Relaxed point defects in CuGe2 (Fm-3m)

Each is one defect in a periodic cell, named by the atoms that it adds and removes. Nearby atoms may have rearranged, and its site needn't be the most stable one. Unless it was free, the lattice is the bulk crystal's, which may come from another functional.

P in place of one Cu atom (Cu15Ge32P), relaxed in r2SCAN:
48
Lattice="-5.8762 5.8762 -5.8762 5.8762 5.8762 -5.8762 5.8762 -5.8762 -5.8762" pbc="T T T"
Ge 4.359 4.358 -16.106
Cu 5.884 2.938 -14.684
Cu 2.939 5.88 -14.683
Ge 1.524 1.52 -13.266
Ge 4.427 1.47 -13.216
Ge 7.335 1.469 -13.214
Ge 1.471 4.426 -13.215
Ge 4.416 4.413 -13.204
Ge 1.471 7.332 -13.214
Cu 5.878 0.005 -11.75
Cu 2.948 2.946 -11.749
Cu 0.005 5.877 -11.75
Ge 4.428 -1.462 -10.283
Ge 7.335 -1.46 -10.285
Ge 4.427 1.47 -10.284
Ge 7.335 1.469 -10.286
Ge -1.46 4.424 -10.284
Ge 1.471 4.426 -10.285
Ge 4.417 4.414 -10.297
Ge -1.458 7.334 -10.284
Ge 1.471 7.332 -10.286
Ge 1.526 -1.514 -10.232
Ge -1.513 1.521 -10.233
Ge 1.524 1.519 -10.235
Cu 5.884 -2.931 -8.815
Cu 2.948 0.005 -8.808
Cu 0.008 2.944 -8.81
Cu 5.883 2.937 -8.817
Cu -2.927 5.881 -8.817
Cu 2.938 5.88 -8.818
Ge 4.361 -4.353 -7.394
Ge -4.348 4.359 -7.394
Ge 4.357 4.356 -7.397
Ge 1.471 -1.46 -7.328
Ge 4.416 -1.45 -7.341
Ge -1.459 1.47 -7.33
Ge 1.471 1.469 -7.328
Ge 4.417 1.457 -7.339
Ge -1.447 4.413 -7.341
Ge 1.458 4.416 -7.339
Cu 2.939 -2.929 -5.874
Cu 0.005 0.004 -5.875
Cu -2.926 2.936 -5.873
Cu 2.936 2.935 -5.874
P 5.874 5.865 -5.882
Ge 1.471 -1.46 -4.421
Ge -1.458 1.47 -4.419
Ge 1.471 1.468 -4.421

P in place of one Ge atom (Cu16Ge31P), relaxed in r2SCAN:
48
Lattice="-5.8762 5.8762 -5.8762 5.8762 5.8762 -5.8762 5.8762 -5.8762 -5.8762" pbc="T T T"
Ge 4.426 4.426 -16.141
Cu 5.851 2.921 -14.665
Cu 2.921 5.851 -14.665
Ge 4.364 4.364 -13.178
Cu 0.073 0.073 -11.68
Cu 2.865 2.865 -11.68
Cu 5.851 5.851 -11.735
P 1.469 1.469 -10.283
Ge 4.452 1.469 -10.283
Ge 7.345 1.469 -10.283
Ge 10.239 1.469 -10.283
Ge 4.389 4.389 -10.265
Ge 1.469 4.452 -10.283
Ge 1.469 7.345 -10.283
Ge 1.469 10.239 -10.283
Cu 2.865 0.073 -8.887
Cu 0.073 2.865 -8.887
Cu 5.851 -2.913 -8.832
Cu 5.894 2.963 -8.789
Cu -2.913 5.851 -8.832
Cu 2.963 5.894 -8.789
Ge 1.45 -1.451 -7.364
Ge 4.364 -1.426 -7.388
Ge -1.451 1.45 -7.364
Ge 4.389 1.488 -7.364
Ge -1.426 4.364 -7.388
Ge 1.488 4.389 -7.364
Ge 4.426 -4.388 -7.327
Ge 7.327 -1.487 -7.327
Ge 1.469 1.469 -7.301
Ge 7.345 1.469 -7.345
Ge -4.388 4.426 -7.327
Ge 4.45 4.45 -7.302
Ge -1.487 7.327 -7.327
Ge 1.469 7.345 -7.345
Cu 2.921 -2.913 -5.901
Cu 5.851 0.018 -5.901
Cu -2.913 2.921 -5.901
Cu 2.963 2.963 -5.859
Cu 0.018 5.851 -5.901
Ge 1.469 -1.469 -4.407
Ge 4.426 -1.487 -4.426
Ge -1.469 1.469 -4.407
Ge 1.469 1.469 -4.407
Ge 4.407 1.469 -4.407
Ge -1.487 4.426 -4.426
Ge 1.469 4.407 -4.407
Ge 1.469 1.469 -1.513
